Relaxed structures: Ti3Bi

One point defect at a time was put into Ti3Bi: Ti vacancy (8-fold site); Ti vacancy (11-fold site); Bi vacancy. The perfect cell has 32 atoms. Its lattice was held, and the atoms relaxed.

Ti3Bi (C2), relaxed in r2SCAN:
{"group": "C2", "cell": {"a": 11.954, "b": 10.554, "c": 5.613, "beta": 118.01}, "sites": [["Bi", "2b", 0, 0.2849, 0.5], ["Bi", "2b", 0, 0.7152, 0.5], ["Bi", "4c", 0.2151, 0.5, 0.2148], ["Ti", "2a", 0, 0.3383, 0], ["Ti", "2a", 0, 0.6617, 0], ["Ti", "4c", 0.0924, 0.9076, 0.9129], ["Ti", "4c", 0.0924, 0.0923, 0.2721], ["Ti", "4c", 0.1617, 0.5001, 0.6612], ["Ti", "4c", 0.2085, 0.2085, 0.0079], ["Ti", "4c", 0.2086, 0.7914, 0.4093]]}

Ti3Bi (C2), relaxed in PBEsol:
{"group": "C2", "cell": {"a": 11.843, "b": 10.455, "c": 5.565, "beta": 118.03}, "sites": [["Bi", "2b", 0, 0.2846, 0.5], ["Bi", "2b", 0, 0.7155, 0.5], ["Bi", "4c", 0.2155, 0.5, 0.2152], ["Ti", "2a", 0, 0.3383, 0], ["Ti", "2a", 0, 0.6617, 0], ["Ti", "4c", 0.0919, 0.9081, 0.9117], ["Ti", "4c", 0.0919, 0.0918, 0.2722], ["Ti", "4c", 0.1617, 0.5001, 0.6613], ["Ti", "4c", 0.2091, 0.2091, 0.0092], ["Ti", "4c", 0.2092, 0.7909, 0.4092]]}

A neutral Ti vacancy (8-fold site) in Ti3Bi (C2), 32-atom cell, relaxed in r2SCAN:
31
Lattice="-5.277 -5.277 -2.8064 5.277 -5.277 -2.8064 0 0 11.2257" pbc="T T T"
Bi -0.014 -7.528 -2.896
Ti -1.731 -5.268 -2.779
Ti 1.705 -5.248 -2.745
Ti 4.299 -4.343 -1.861
Ti 3.048 -7.468 -1.694
Ti -2.175 -8.315 -1.098
Ti 2.119 -2.167 -1.126
Ti 0.961 -9.548 -0.949
Ti 0.015 -6.973 0.022
Bi -2.324 -5.296 -0.023
Bi 2.293 -5.241 0.011
Ti -0.036 -3.594 0.002
Ti 0.911 -0.952 0.955
Ti -0.965 -9.545 1.098
Ti 4.308 -6.217 1.847
Ti -1.696 -5.283 2.725
Ti 1.743 -5.216 2.78
Bi -0.026 -2.978 2.808
Bi 0.084 -7.494 2.963
Ti 3.102 -7.425 3.933
Ti -4.259 -6.221 3.881
Ti -3.073 -3.131 4.019
Ti 2.206 -2.221 4.513
Bi -2.016 -5.486 5.569
Bi 2.088 -5.367 5.621
Ti -0.025 -3.509 5.616
Ti 2.201 -8.346 6.727
Ti 3.07 -3.104 7.203
Ti 4.26 -6.214 7.345
Ti -4.214 -4.443 7.27
Bi -0.028 -3.016 8.423

A neutral Ti vacancy (8-fold site) in Ti3Bi (C2), 32-atom cell, relaxed in PBEsol:
31
Lattice="-5.2274 -5.2274 -2.7824 5.2274 -5.2274 -2.7824 0 0 11.1295" pbc="T T T"
Bi -0.021 -7.463 -2.875
Ti -1.721 -5.217 -2.759
Ti 1.691 -5.202 -2.72
Ti 4.263 -4.297 -1.867
Ti 3.002 -7.412 -1.691
Ti -2.162 -8.227 -1.07
Ti 2.106 -2.155 -1.104
Ti 0.946 -9.46 -0.933
Ti 0.018 -6.909 0.024
Bi -2.309 -5.247 -0.022
Bi 2.283 -5.186 0.007
Ti -0.037 -3.558 0.004
Ti 0.893 -0.926 0.939
Ti -0.963 -9.463 1.12
Ti 4.276 -6.141 1.839
Ti -1.682 -5.222 2.701
Ti 1.732 -5.157 2.755
Bi -0.026 -2.931 2.781
Bi 0.086 -7.418 2.946
Ti 3.076 -7.355 3.893
Ti -4.216 -6.153 3.87
Ti -3.026 -3.097 3.987
Ti 2.196 -2.207 4.485
Bi -1.957 -5.469 5.517
Bi 2.024 -5.348 5.576
Ti -0.028 -3.458 5.565
Ti 2.182 -8.267 6.659
Ti 3.026 -3.087 7.136
Ti -4.165 -4.418 7.182
Ti 4.215 -6.148 7.26
Bi -0.023 -2.987 8.353

A neutral Ti vacancy (11-fold site) in Ti3Bi (C2), 32-atom cell, relaxed in r2SCAN:
31
Lattice="-5.277 -5.277 -2.8064 5.277 -5.277 -2.8064 0 0 11.2257" pbc="T T T"
Ti 1.607 -5.405 -2.796
Bi 0.081 -7.855 -2.698
Ti -1.683 -5.466 -2.738
Ti 4.246 -4.344 -1.924
Ti -2.312 -8.235 -1.11
Ti -0.022 -7.005 -0.032
Bi 2.31 -5.295 0.002
Ti -0.048 -3.671 0.004
Bi -2.45 -5.274 0.062
Ti 0.93 -0.993 0.864
Ti -2.135 -2.171 1.055
Ti 2.434 -8.092 1.279
Ti -2.959 -7.584 1.713
Ti 4.559 -5.991 1.856
Bi 0.021 -7.421 2.813
Ti -1.832 -5.185 2.793
Ti 1.809 -5.202 2.79
Bi 0.002 -2.956 2.804
Ti 3.123 -7.398 3.9
Ti 4.276 -4.28 3.942
Ti 0.932 -9.577 4.523
Bi 2.184 -5.299 5.624
Bi -2.244 -5.206 5.632
Ti 0.001 -3.46 5.583
Ti -0.054 -7.02 5.721
Ti 0.994 -1.077 6.761
Ti 3.067 -3.099 7.214
Bi -0.084 -3.122 8.431
Ti -3.059 -3.104 9.454
Ti 2.148 -2.229 9.986
Ti -0.982 -0.985 10.115

A neutral Ti vacancy (11-fold site) in Ti3Bi (C2), 32-atom cell, relaxed in PBEsol:
31
Lattice="-5.2274 -5.2274 -2.7824 5.2274 -5.2274 -2.7824 0 0 11.1295" pbc="T T T"
Ti 1.586 -5.358 -2.775
Ti -1.66 -5.44 -2.673
Bi 0.105 -7.812 -2.635
Ti 4.217 -4.305 -1.898
Ti -2.309 -8.141 -1.118
Ti -0.071 -6.869 -0.011
Bi 2.287 -5.245 -0.003
Ti -0.073 -3.655 -0.007
Bi -2.498 -5.192 0.1
Ti 0.908 -0.977 0.864
Ti -2.121 -2.148 1.039
Ti -0.971 -9.467 1.094
Ti 2.415 -8.028 1.262
Bi 0.04 -7.364 2.798
Ti -1.786 -5.165 2.789
Ti 1.797 -5.149 2.762
Bi -0.004 -2.934 2.769
Ti 3.108 -7.31 3.839
Ti 0.925 -9.491 4.488
Ti 2.311 -2.311 4.464
Ti -0.685 -0.692 4.559
Ti 0 -3.428 5.522
Bi -2.221 -5.172 5.602
Bi 2.178 -5.24 5.572
Ti -0.046 -6.966 5.689
Ti 0.978 -1.059 6.684
Ti 3.026 -3.04 7.166
Bi -0.084 -3.093 8.35
Ti -3.024 -3.07 9.372
Ti 2.131 -2.231 9.917
Ti -0.965 -0.974 10.022

A neutral Bi vacancy in Ti3Bi (C2), 32-atom cell, relaxed in r2SCAN:
31
Lattice="-5.277 -5.277 -2.8064 5.277 -5.277 -2.8064 0 0 11.2257" pbc="T T T"
Ti -0.419 -8.668 -3.77
Ti 1.044 -6.222 -2.962
Ti -1.563 -5.694 -2.839
Ti -4.406 -6.137 -1.724
Ti -2.064 -8.272 -1.309
Ti 0.951 -9.492 -1.108
Bi 2.423 -5.121 -0.367
Ti 0.147 -6.991 -0.17
Bi -2.234 -5.371 -0.02
Ti -0.02 -3.581 0.049
Ti -0.961 -9.537 0.926
Ti -2.297 -2.438 1.141
Ti 4.272 -6.165 1.729
Ti 1.742 -5.248 2.734
Bi 0.002 -7.522 2.791
Ti -1.746 -5.27 2.827
Bi -0.007 -2.989 2.814
Ti 3.094 -7.425 3.913
Ti -3.029 -3.035 3.911
Ti -2.244 -8.237 4.493
Ti 2.224 -2.259 4.525
Ti 0.891 -9.534 4.744
Ti 0.006 -6.845 5.63
Bi -2.378 -5.226 5.633
Ti -0.03 -3.615 5.569
Bi 2.346 -5.23 5.675
Ti 0.926 -1.045 6.611
Bi -0.005 -3.218 8.399
Ti -2.998 -3.053 9.589
Ti 1.993 -2.077 10.098
Ti -0.937 -1.073 10.273

A neutral Bi vacancy in Ti3Bi (C2), 32-atom cell, relaxed in PBEsol:
31
Lattice="-5.2274 -5.2274 -2.7824 5.2274 -5.2274 -2.7824 0 0 11.1295" pbc="T T T"
Ti -0.403 -8.555 -3.704
Ti 1.064 -6.125 -2.96
Ti -1.525 -5.662 -2.813
Ti -2.064 -8.207 -1.284
Ti 0.938 -9.407 -1.116
Ti 1.972 -2.05 -1.091
Bi 2.427 -5.078 -0.397
Ti 0.148 -6.936 -0.193
Bi -2.212 -5.33 -0.024
Ti -0.011 -3.553 0.047
Ti -0.94 -9.456 0.91
Ti 2.23 -8.217 1.087
Ti -2.279 -2.44 1.127
Ti 0.835 -0.837 1.104
Ti 4.246 -6.116 1.698
Ti 1.744 -5.218 2.68
Bi -0.011 -7.453 2.763
Ti -1.743 -5.221 2.806
Bi 0.007 -2.979 2.789
Ti 3.057 -7.371 3.86
Ti -2.237 -8.162 4.478
Ti 2.205 -2.242 4.5
Ti 0.851 -9.435 4.72
Ti -0.033 -3.579 5.528
Ti -0.003 -6.775 5.59
Bi -2.376 -5.161 5.601
Bi 2.332 -5.179 5.606
Ti 0.909 -1.032 6.556
Bi -0.006 -3.183 8.331
Ti -2.961 -3.013 9.504
Ti -0.931 -1.049 10.205
